Relaxed structures from a DFT study of these cases:
- solid Ti(C5H5)2(CH3Se)2 (CH3Se has SMILES C[Se-]); molecular crystal, 4 formula units per primitive cell
- gaseous Ti(C5H5)2(CH3Se)2 (CH3Se has SMILES C[Se-]); 4 formula units per primitive cell

They can include metastable forms, forms that only their symmetry keeps from distorting, and reference structures, such as a clean host or a free molecule. Many lattices were held, and may come from another functional.

The crystal (Ti(C5H5)2(CH3Se)2), relaxed in rev-vdW-DF2 with the lattice free:
{"group": "P4_12_12", "cell": {"a": 9.374, "c": 14.367}, "sites": [["C", "8b", 0.0172, 0.3462, 0.5247], ["C", "8b", 0.0198, 0.2851, 0.023], ["C", "8b", 0.0475, 0.142, 0.1515], ["C", "8b", 0.0995, 0.8603, 0.6253], ["C", "8b", 0.1162, 0.7713, 0.5466], ["C", "8b", 0.1203, 0.234, 0.0893], ["H", "8b", 0.0427, 0.3564, 0.965], ["H", "8b", 0.0581, 0.435, 0.5669], ["H", "8b", 0.0804, 0.816, 0.8401], ["H", "8b", 0.0841, 0.0956, 0.7907], ["H", "8b", 0.0885, 0.3259, 0.4652], ["H", "8b", 0.0906, 0.6271, 0.9999], ["H", "8b", 0.2156, 0.7481, 0.5112], ["H", "8b", 0.2339, 0.2596, 0.0907], ["Se", "8b", 0.0156, 0.1745, 0.6047], ["Ti", "4a", 0.0372, 0.0372, 0]]}

A free molecule (12 C, 16 H, 2 Se and 1 Ti atoms), relaxed in rev-vdW-DF2:
31
pbc="F F F"
H 1.479 -3.127 -2.532
H -0.258 -2.806 -2.239
H 0.848 -3.055 -0.842
H 2.916 -1.961 2.455
H 2.847 -0.192 2.193
H 2.912 -1.298 0.776
H -0.952 2.659 1.792
H -1.1 3.116 -0.871
H 1.41 1.502 2.31
H 1.167 2.195 -1.996
H 2.722 1.19 -0.034
H -2.519 1.359 -1.731
H -2.91 1.525 0.942
H -1.726 -1.136 -2.305
H -2.311 -0.87 2.016
H -1.572 -2.52 0.014
Se 1.215 -0.726 -1.792
Se 0.568 -1.339 1.76
C 0.759 -2.646 -1.859
C 2.535 -1.168 1.801
C -0.198 2.403 1.052
C -0.271 2.648 -0.347
C 1.057 1.798 1.327
C 0.919 2.166 -0.938
C 1.744 1.642 0.101
C -2.364 0.563 -1.007
C -2.575 0.647 0.397
C -1.953 -0.761 -1.312
C -2.263 -0.611 0.961
C -1.88 -1.485 -0.099
Ti -0.247 0.286 0.004
